Relaxed surfaces of NScTa2 (I4/mmm)

Miller indices refer to the conventional cell with roughly a = 3.2 Å, c = 35.0 Å. A slab's termination, or an adsorbate's site, needn't be the most stable one. Unless it was free, the lattice is the bulk crystal's, which may come from another functional.

A (001) slab (3 N, 3 Sc and 6 Ta atoms), relaxed in r2SCAN with the first 4 atoms held:
12
Lattice="3.2713 0 0 0 3.2713 0 0 0 29.5651" pbc="T T F"
Ta 1.636 1.636 11.768
Ta 0 0 13.328
Ta 1.636 1.636 15.002
Ta 0 0 16.716
N 0 0 7.494
Sc 1.636 1.636 7.503
Sc 0 0 9.618
N 1.636 1.636 9.672
Ta 1.636 1.636 18.379
Ta 0 0 19.922
N 0 0 21.999
Sc 1.636 1.636 21.999

A (001) slab (15 N, 15 Sc and 30 Ta atoms), relaxed in r2SCAN:
60
Lattice="4.6263 0 0 -2.3132 16.8179 0 0 0 24.1526" pbc="T T F"
Ta 0 5.982 7.41
Ta 2.313 10.836 7.41
N 2.313 2.261 7.517
Ta 2.313 4.304 7.543
Ta 2.313 7.556 7.494
Ta 0 9.262 7.494
Ta 0 12.514 7.543
N 0 14.557 7.517
N 0 0 7.606
Sc 2.313 0 7.645
Sc 0 2.116 7.595
Sc 2.313 14.702 7.595
Ta 0 4.348 9.65
Ta 2.313 12.47 9.65
N 2.313 0 9.79
N 0 2.243 9.778
Sc 2.313 2.197 9.826
Ta 2.313 5.915 9.765
Ta 0 7.562 9.754
Ta 2.313 9.256 9.754
Ta 0 10.903 9.765
Sc 0 14.621 9.826
N 2.313 14.575 9.778
Sc 0 0 9.851
N 0 0 12.076
Sc 2.313 0 12.076
Sc 0 2.213 12.076
N 2.313 2.261 12.076
Ta 2.313 4.366 12.076
Ta 0 5.836 12.076
Ta 2.313 7.514 12.076
Ta 0 9.304 12.076
Ta 2.313 10.982 12.076
Ta 0 12.452 12.076
N 0 14.557 12.076
Sc 2.313 14.605 12.076
Sc 0 0 14.302
Sc 2.313 2.197 14.326
Sc 0 14.621 14.326
N 2.313 0 14.363
N 0 2.243 14.374
Ta 2.313 5.915 14.387
Ta 0 7.562 14.399
Ta 2.313 9.256 14.399
Ta 0 10.903 14.387
N 2.313 14.575 14.374
Ta 0 4.348 14.503
Ta 2.313 12.47 14.503
N 0 0 16.547
Sc 2.313 0 16.508
Sc 0 2.116 16.558
N 2.313 2.261 16.636
Ta 2.313 4.304 16.609
Ta 0 12.514 16.609
N 0 14.557 16.636
Sc 2.313 14.702 16.558
Ta 0 5.982 16.743
Ta 2.313 7.556 16.658
Ta 0 9.262 16.658
Ta 2.313 10.836 16.743
